Relaxed structures: CdInGaSe2Te2

Hydrostatic pressure was applied to CdInGaSe2Te2. The atoms and the lattice relaxed at each pressure.

CdInGaSe2Te2 (C2), relaxed in LDA (GPAW):
{"group": "C2", "cell": {"a": 8.293, "b": 11.24, "c": 5.965, "beta": 133.37}, "sites": [["Cd", "2a", 0, 0.9995, 0], ["Ga", "2b", 0, 0.2615, 0.5], ["In", "2a", 0, 0.5013, 0], ["Se", "4c", 0.2459, 0.3605, 0.9979], ["Te", "4c", 0.2254, 0.6512, 0.5011]]}

CdInGaSe2Te2 (C2), relaxed in HSEsol (our DFT code):
{"group": "C2", "cell": {"a": 8.438, "b": 11.329, "c": 6.065, "beta": 133.24}, "sites": [["Cd", "2a", 0, 0.9987, 0], ["Ga", "2b", 0, 0.2627, 0.5], ["In", "2a", 0, 0.5011, 0], ["Se", "4c", 0.2367, 0.3628, 0.983], ["Te", "4c", 0.2315, 0.6489, 0.4982]]}

CdInGaSe2Te2 (C2), at 1 GPa, relaxed in r2SCAN (our DFT code):
{"group": "C2", "cell": {"a": 8.49, "b": 11.357, "c": 6.095, "beta": 133.34}, "sites": [["Cd", "2a", 0, 0.9985, 0], ["Ga", "2b", 0, 0.2625, 0.5], ["In", "2a", 0, 0.5009, 0], ["Se", "4c", 0.2374, 0.3622, 0.9844], ["Te", "4c", 0.2312, 0.6497, 0.4984]]}

CdInGaSe2Te2 (C2), at 1 GPa, relaxed in PBEsol (our DFT code):
{"group": "C2", "cell": {"a": 8.342, "b": 11.261, "c": 5.996, "beta": 133.32}, "sites": [["Cd", "2a", 0, 0.999, 0], ["Ga", "2b", 0, 0.262, 0.5], ["In", "2a", 0, 0.5013, 0], ["Se", "4c", 0.2451, 0.3593, 0.9973], ["Te", "4c", 0.2246, 0.6524, 0.5008]]}

CdInGaSe2Te2 (C2), at 1 GPa, relaxed in LDA (GPAW):
{"group": "C2", "cell": {"a": 8.229, "b": 11.147, "c": 5.914, "beta": 133.47}, "sites": [["Cd", "2a", 0, 0.9995, 0], ["Ga", "2b", 0, 0.2612, 0.5], ["In", "2a", 0, 0.5012, 0], ["Se", "4c", 0.2492, 0.3593, 0.004], ["Te", "4c", 0.2226, 0.6527, 0.5014]]}

CdInGaSe2Te2 (C2), at 1 GPa, relaxed in HSEsol (our DFT code):
{"group": "C2", "cell": {"a": 8.36, "b": 11.229, "c": 6.006, "beta": 133.31}, "sites": [["Cd", "2a", 0, 0.9987, 0], ["Ga", "2b", 0, 0.2624, 0.5], ["In", "2a", 0, 0.5012, 0], ["Se", "4c", 0.2402, 0.3613, 0.9895], ["Te", "4c", 0.2283, 0.6505, 0.4988]]}

CdInGaSe2Te2 (C2), at 1 GPa, relaxed in HSE06 (VASP):
{"group": "C2", "cell": {"a": 8.483, "b": 11.382, "c": 6.092, "beta": 133.28}, "sites": [["Cd", "2a", 0, 0.9987, 0], ["Ga", "2b", 0, 0.2625, 0.5], ["In", "2a", 0, 0.501, 0], ["Se", "4c", 0.2362, 0.3625, 0.9833], ["Te", "4c", 0.2308, 0.6492, 0.4973]]}

CdInGaSe2Te2 (C2), at 2 GPa, relaxed in r2SCAN (our DFT code):
{"group": "C2", "cell": {"a": 8.419, "b": 11.265, "c": 6.041, "beta": 133.41}, "sites": [["Cd", "2a", 0, 0.9985, 0], ["Ga", "2b", 0, 0.2622, 0.5], ["In", "2a", 0, 0.501, 0], ["Se", "4c", 0.2404, 0.361, 0.99], ["Te", "4c", 0.2286, 0.6511, 0.4989]]}

CdInGaSe2Te2 (C2), at 2 GPa, relaxed in PBEsol (our DFT code):
{"group": "C2", "cell": {"a": 8.279, "b": 11.168, "c": 5.944, "beta": 133.42}, "sites": [["Cd", "2a", 0, 0.9989, 0], ["Ga", "2b", 0, 0.2617, 0.5], ["In", "2a", 0, 0.5013, 0], ["Se", "4c", 0.2482, 0.3582, 0.0031], ["Te", "4c", 0.222, 0.6538, 0.5012]]}

CdInGaSe2Te2 (C2), at 2 GPa, relaxed in LDA (GPAW):
{"group": "C2", "cell": {"a": 8.175, "b": 11.069, "c": 5.868, "beta": 133.58}, "sites": [["Cd", "2a", 0, 0.9994, 0], ["Ga", "2b", 0, 0.2609, 0.5], ["In", "2a", 0, 0.5011, 0], ["Se", "4c", 0.248, 0.8583, 0.9907], ["Te", "4c", 0.2205, 0.6539, 0.5017]]}

CdInGaSe2Te2 (C2), at 2 GPa, relaxed in HSEsol (our DFT code):
{"group": "C2", "cell": {"a": 8.296, "b": 11.143, "c": 5.955, "beta": 133.37}, "sites": [["Cd", "2a", 0, 0.9986, 0], ["Ga", "2b", 0, 0.2622, 0.5], ["In", "2a", 0, 0.5012, 0], ["Se", "4c", 0.2431, 0.3601, 0.9951], ["Te", "4c", 0.2258, 0.6519, 0.4994]]}

CdInGaSe2Te2 (C2), at 2 GPa, relaxed in HSE06 (VASP):
{"group": "C2", "cell": {"a": 8.405, "b": 11.279, "c": 6.032, "beta": 133.35}, "sites": [["Cd", "2a", 0, 0.9987, 0], ["Ga", "2b", 0, 0.2622, 0.5], ["In", "2a", 0, 0.5011, 0], ["Se", "4c", 0.2397, 0.361, 0.9897], ["Te", "4c", 0.2278, 0.6508, 0.4978]]}

CdInGaSe2Te2 (C2), at 4 GPa, relaxed in r2SCAN (our DFT code):
{"group": "C2", "cell": {"a": 8.305, "b": 11.114, "c": 5.95, "beta": 133.56}, "sites": [["Cd", "2a", 0, 0.9984, 0], ["Ga", "2b", 0, 0.2617, 0.5], ["In", "2a", 0, 0.5009, 0], ["Se", "4c", 0.2455, 0.3591, 0.9994], ["Te", "4c", 0.2246, 0.6533, 0.4997]]}

CdInGaSe2Te2 (C2), at 4 GPa, relaxed in PBEsol (our DFT code):
{"group": "C2", "cell": {"a": 8.179, "b": 11.02, "c": 5.859, "beta": 133.64}, "sites": [["Cd", "2a", 0, 0.9987, 0], ["Ga", "2b", 0, 0.2611, 0.5], ["In", "2a", 0, 0.5011, 0], ["Se", "4c", 0.2467, 0.8565, 0.9874], ["Te", "4c", 0.2183, 0.656, 0.5018]]}

CdInGaSe2Te2 (C2), at 4 GPa, relaxed in LDA (GPAW):
{"group": "C2", "cell": {"a": 8.086, "b": 10.948, "c": 5.79, "beta": 133.81}, "sites": [["Cd", "2a", 0, 0.9991, 0], ["Ga", "2b", 0, 0.2603, 0.5], ["In", "2a", 0, 0.5009, 0], ["Se", "4c", 0.2432, 0.857, 0.9817], ["Te", "4c", 0.2171, 0.6558, 0.5021]]}

CdInGaSe2Te2 (C2), at 4 GPa, relaxed in r2SCAN+D4 (our DFT code):
{"group": "C2", "cell": {"a": 8.27, "b": 11.074, "c": 5.921, "beta": 133.63}, "sites": [["Cd", "2a", 0, 0.9983, 0], ["Ga", "2b", 0, 0.2615, 0.5], ["In", "2a", 0, 0.5009, 0], ["Se", "4c", 0.2471, 0.3587, 0.0023], ["Te", "4c", 0.2234, 0.6539, 0.4999]]}

CdInGaSe2Te2 (C2), at 4 GPa, relaxed in HSEsol (our DFT code):
{"group": "C2", "cell": {"a": 8.193, "b": 10.996, "c": 5.873, "beta": 133.55}, "sites": [["Cd", "2a", 0, 0.9986, 0], ["Ga", "2b", 0, 0.2616, 0.5], ["In", "2a", 0, 0.501, 0], ["Se", "4c", 0.2482, 0.3582, 0.0043], ["Te", "4c", 0.2218, 0.654, 0.4999]]}

CdInGaSe2Te2 (C2), at 4 GPa, relaxed in HSE06 (VASP):
{"group": "C2", "cell": {"a": 8.28, "b": 11.093, "c": 5.927, "beta": 133.57}, "sites": [["Cd", "2a", 0, 0.9983, 0], ["Ga", "2b", 0, 0.2616, 0.5], ["In", "2a", 0, 0.501, 0], ["Se", "4c", 0.2464, 0.3587, 0.0013], ["Te", "4c", 0.2236, 0.6538, 0.4999]]}
